Relaxed surfaces of TiNiCu (I4mm)

Miller indices refer to the conventional cell with roughly a = 3.1 Å, c = 7.9 Å. A slab's termination, or an adsorbate's site, needn't be the most stable one. Unless it was free, the lattice is the bulk crystal's, which may come from another functional.

A (103) slab (4 Cu, 4 Ni and 4 Ti atoms), relaxed in r2SCAN with the first 6 atoms held:
12
Lattice="3.102 0 0 -1.551 6.0943 0 0 0 20.7663" pbc="T T F"
Cu 1.551 2.063 6.142
Ti 1.551 6.069 6.101
Ni 0 4.08 6.284
Ti 1.551 3.725 8.103
Ni 0 1.741 8.16
Cu 0 5.801 8.156
Ti 1.551 1.358 10.127
Cu 0 3.457 10.114
Ni 1.551 5.463 10.21
Ni 1.551 3.261 11.981
Ti 0 5.123 12.091
Cu 0 1.311 12.174

A (103) slab (4 Cu, 4 Ni and 4 Ti atoms), relaxed in r2SCAN with the first 6 atoms held:
12
Lattice="3.102 0 0 -1.551 6.0943 0 0 0 20.7663" pbc="T T F"
Cu 0 1.31 6.11
Ti 0 5.133 6.192
Ni 1.551 3.263 6.255
Cu 0 3.432 8.107
Ni 1.551 5.467 8.103
Ti 1.551 1.356 8.16
Ni 0 1.724 10.132
Cu 0 5.821 10.109
Ti 1.551 3.729 10.157
Ni 0 4.09 11.975
Cu 1.551 2.078 12.136
Ti 1.551 6.076 12.164

A (103) slab with N added as an adsorbate (8 Cu, 1 N, 8 Ni and 8 Ti atoms), relaxed in r2SCAN with the first 12 atoms held:
25
Lattice="6.204 0 0 -1.551 6.0943 0 0 0 20.7663" pbc="T T F"
Cu 0 1.31 6.11
Cu 3.102 1.31 6.11
Ti 0 5.133 6.192
Ti 3.102 5.133 6.192
Ni 1.551 3.263 6.255
Ni 4.653 3.263 6.255
Cu 0 3.432 8.107
Cu 3.102 3.432 8.107
Ni 1.551 5.467 8.103
Ni 4.653 5.467 8.103
Ti 1.551 1.356 8.16
Ti 4.653 1.356 8.16
Ni -0.058 1.703 10.068
Ti 1.537 3.734 10.122
Cu 3.095 5.785 10.1
Ni 3.168 1.766 10.152
Ti 4.684 3.746 10.191
Cu 0.019 5.867 10.165
Ni 3.015 3.912 11.888
Cu 1.434 2.007 12.023
Ni 0.133 4.105 11.995
Ti 3.214 0.06 12.237
Cu 4.847 2.207 12.252
Ti 4.571 5.992 12.273
N 4.689 0.492 13.232

A (103) slab with N added as an adsorbate (8 Cu, 1 N, 8 Ni and 8 Ti atoms), relaxed in r2SCAN with the first 12 atoms held:
25
Lattice="6.204 0 0 -1.551 6.0943 0 0 0 20.7663" pbc="T T F"
Cu 0 1.31 6.11
Cu 3.102 1.31 6.11
Ti 0 5.133 6.192
Ti 3.102 5.133 6.192
Ni 1.551 3.263 6.255
Ni 4.653 3.263 6.255
Cu 0 3.432 8.107
Cu 3.102 3.432 8.107
Ni 1.551 5.467 8.103
Ni 4.653 5.467 8.103
Ti 1.551 1.356 8.16
Ti 4.653 1.356 8.16
Ni 3.084 1.673 10.027
Cu -0.04 5.79 10.084
Cu 3.152 5.824 10.118
Ti 1.561 3.733 10.17
Ti 4.654 3.703 10.16
Ni 0.031 1.794 10.251
Ni 3.163 4.057 11.966
Cu 4.454 1.971 12.105
Cu 1.763 2.074 12.085
Ni -0.057 3.769 12.071
Ti 1.504 5.898 12.197
Ti -1.506 6.042 12.244
N -0.022 5.392 13.1

A (103) slab with N added as an adsorbate (8 Cu, 1 N, 8 Ni and 8 Ti atoms), relaxed in r2SCAN with the first 12 atoms held:
25
Lattice="6.204 0 0 -1.551 6.0943 0 0 0 20.7663" pbc="T T F"
Cu 1.551 2.063 6.142
Cu 4.653 2.063 6.142
Ti 1.551 6.069 6.101
Ti 4.653 6.069 6.101
Ni 0 4.08 6.284
Ni 3.102 4.08 6.284
Ti 1.551 3.725 8.103
Ti 4.653 3.725 8.103
Ni 0 1.741 8.16
Ni 3.102 1.741 8.16
Cu 0 5.801 8.156
Cu 3.102 5.801 8.156
Ti 1.563 1.394 10.095
Cu 3.198 3.539 10.097
Ni 4.699 5.563 10.116
Ti 4.594 1.321 10.179
Cu -0.115 3.406 10.199
Ni 1.474 5.418 10.187
Ni 1.668 3.236 11.883
Cu 0.136 1.365 12.136
Ni 4.394 2.886 12.149
Cu 2.866 1.091 12.195
Ti -0.143 5.001 12.181
Ti 3.172 5.183 12.167
N 4.576 4.54 13.143

A (103) slab with O added as an adsorbate (8 Cu, 8 Ni, 1 O and 8 Ti atoms), relaxed in r2SCAN with the first 12 atoms held:
25
Lattice="6.204 0 0 -1.551 6.0943 0 0 0 20.7663" pbc="T T F"
Cu 0 1.31 6.11
Cu 3.102 1.31 6.11
Ti 0 5.133 6.192
Ti 3.102 5.133 6.192
Ni 1.551 3.263 6.255
Ni 4.653 3.263 6.255
Cu 0 3.432 8.107
Cu 3.102 3.432 8.107
Ni 1.551 5.467 8.103
Ni 4.653 5.467 8.103
Ti 1.551 1.356 8.16
Ti 4.653 1.356 8.16
Ni 3.057 1.706 10.07
Ti 4.634 3.732 10.128
Cu -0.007 5.8 10.116
Ni 0.051 1.757 10.164
Ti 1.579 3.748 10.18
Cu 3.116 5.862 10.154
Ni -0.084 3.92 11.877
Cu 4.532 2.004 12.046
Ni 3.209 4.139 11.997
Ti 0.077 0.039 12.225
Cu 1.722 2.2 12.169
Ti 1.489 6.007 12.252
O 1.571 0.448 13.272

A (103) slab with O added as an adsorbate (8 Cu, 8 Ni, 1 O and 8 Ti atoms), relaxed in r2SCAN with the first 12 atoms held:
25
Lattice="6.204 0 0 -1.551 6.0943 0 0 0 20.7663" pbc="T T F"
Cu 1.551 2.063 6.142
Cu 4.653 2.063 6.142
Ti 1.551 6.069 6.101
Ti 4.653 6.069 6.101
Ni 0 4.08 6.284
Ni 3.102 4.08 6.284
Ti 1.551 3.725 8.103
Ti 4.653 3.725 8.103
Ni 0 1.741 8.16
Ni 3.102 1.741 8.16
Cu 0 5.801 8.156
Cu 3.102 5.801 8.156
Ti 1.569 1.381 10.103
Cu 3.155 3.529 10.065
Ti 4.607 1.334 10.179
Cu -0.069 3.417 10.179
Ni 1.482 5.436 10.203
Ni 4.706 5.518 10.164
Ni 1.68 3.252 11.902
Ni 4.454 2.963 12.013
Cu 0.132 1.383 12.131
Cu 2.932 1.101 12.184
Ti -0.101 5.028 12.171
Ti 3.175 5.134 12.152
O 4.619 4.646 13.223

A (103) slab with O added as an adsorbate (8 Cu, 8 Ni, 1 O and 8 Ti atoms), relaxed in r2SCAN with the first 12 atoms held:
25
Lattice="6.204 0 0 -1.551 6.0943 0 0 0 20.7663" pbc="T T F"
Cu 0 1.31 6.11
Cu 3.102 1.31 6.11
Ti 0 5.133 6.192
Ti 3.102 5.133 6.192
Ni 1.551 3.263 6.255
Ni 4.653 3.263 6.255
Cu 0 3.432 8.107
Cu 3.102 3.432 8.107
Ni 1.551 5.467 8.103
Ni 4.653 5.467 8.103
Ti 1.551 1.356 8.16
Ti 4.653 1.356 8.16
Ni 3.077 1.687 10.044
Ti 4.644 3.713 10.146
Cu -0.039 5.805 10.116
Cu 3.152 5.859 10.13
Ni 0.048 1.809 10.246
Ti 1.567 3.767 10.152
Ni -0.059 3.889 11.977
Ni 3.181 4.133 11.97
Cu 4.487 2 12.115
Cu 1.758 2.162 12.081
Ti 1.512 5.955 12.219
Ti -1.496 6.076 12.235
O -0.001 5.588 13.239

A (103) slab (8 Cu, 8 Ni and 8 Ti atoms), relaxed in HSE06+D4 with the first 12 atoms held:
24
Lattice="6.204 0 0 -1.551 6.0943 0 0 0 20.7663" pbc="T T F"
Cu 0 1.31 6.11
Cu 3.102 1.31 6.11
Ti 0 5.133 6.192
Ti 3.102 5.133 6.192
Ni 1.551 3.263 6.255
Ni 4.653 3.263 6.255
Cu 0 3.432 8.107
Cu 3.102 3.432 8.107
Ni 1.551 5.467 8.103
Ni 4.653 5.467 8.103
Ti 1.551 1.356 8.16
Ti 4.653 1.356 8.16
Ni 0 1.739 10.107
Ni 3.102 1.739 10.107
Ti 1.553 3.724 10.145
Ti 4.655 3.724 10.145
Cu 0.001 5.829 10.07
Cu 3.103 5.829 10.07
Ni 0.002 4.148 11.932
Ni 3.104 4.148 11.932
Cu 1.552 2.1 12.141
Cu 4.654 2.1 12.141
Ti -1.549 6.086 12.122
Ti 1.553 6.086 12.122

A (103) slab with N added as an adsorbate (8 Cu, 1 N, 8 Ni and 8 Ti atoms), relaxed in HSE06+D4 with the first 12 atoms held:
25
Lattice="6.204 0 0 -1.551 6.0943 0 0 0 20.7663" pbc="T T F"
Cu 0 1.31 6.11
Cu 3.102 1.31 6.11
Ti 0 5.133 6.192
Ti 3.102 5.133 6.192
Ni 1.551 3.263 6.255
Ni 4.653 3.263 6.255
Cu 0 3.432 8.107
Cu 3.102 3.432 8.107
Ni 1.551 5.467 8.103
Ni 4.653 5.467 8.103
Ti 1.551 1.356 8.16
Ti 4.653 1.356 8.16
Ni -0.041 1.725 10.06
Ni 3.146 1.762 10.113
Ti 1.539 3.728 10.125
Cu 0.005 5.848 10.116
Cu 3.102 5.794 10.054
Ti 4.67 3.729 10.163
Ni 3.047 3.961 11.854
Ni 0.068 4.108 11.95
Cu 1.468 2.045 12.053
Ti 3.214 0.01 12.172
Cu 4.771 2.172 12.223
Ti 4.559 6.008 12.19
N 4.672 0.383 13.17
